GeBiSbSe4 (Pm)

GeBiSbSe4 was modelled from GeBi2Se4 (R3m; itself a constructed crystal) by replacing 50% of the Bi by Sb in an ordered pattern.

VASP relaxed the cell in r2SCAN+rVV10, with PBE PAW potentials (Ge_d, Se, Sb, Bi_d), a 500 eV cutoff, Gaussian smearing of 0.02 eV. That geometry also served for the hybrid HSE06 (VASP) and GLLB-SC (GPAW).

Computing times, on virtual CPUs of a shared AMD EPYC server
Method | k-points | One run
r2SCAN+rVV10 (VASP) | 7×4×2 | not given
GLLB-SC (GPAW) | 7×4×2 | 6.1 min on 2 CPUs
SCAN+rVV10 (VASP) | 7×4×2 | not given
HSE06 (VASP) | 4×2×1 | not given
HSE03 (VASP) | 4×2×1 | not given
One run is the wall time to compute the 14-atom cell from scratch, at fixed geometry with those k-points, plus any analysis of its bands, orbitals and charges, which differs between methods.

Spin-orbit coupling is left out of the properties listed below, though the crystal holds Bi and Sb.

The crystal is monoclinic (Pm). Its primitive cell in POSCAR format:
GeBiSbSe4
1.0
-2.0149 -3.49 0
-6.0489 3.4923 0.0005
2.0172 -1.1646 -13.2632
Ge Se Sb Bi
2 8 2 2
Direct
0.5 0.0684 0.7107
0 0.5735 0.7139
0 0.1483 0.4106
0.5 0.6254 0.4081
0 0.2836 0.8769
0.5 0.801 0.8796
0 0.7163 0.1424
0.5 0.2123 0.142
0 0.8706 0.616
0.5 0.3753 0.6207
0 0.0009 0.0003
0 0.4281 0.2915
0.5 0.4985 0.9989
0.5 0.9318 0.2911

Ge has 6 Se at 2.64 to 3.23 Å; Bi has 6 Se at 2.85 to 3.05 Å; Sb has 6 Se at 2.73 to 3.08 Å.

Band gap (eV): r2SCAN+rVV10 gives 0.30, HSE06 gives 0.40, GLLB-SC gives 0.43
Formation energy (eV/atom): r2SCAN+rVV10 gives −0.282
Volume per atom (Å³): r2SCAN+rVV10 gives 26.67
Harmonic-mean electron mass (m_e): r2SCAN+rVV10 gives 1.015
Harmonic-mean hole mass (m_e): r2SCAN+rVV10 gives 0.29

In r2SCAN+rVV10 the gap is nearly direct in this ordered cell; the valence edge is mainly Se p.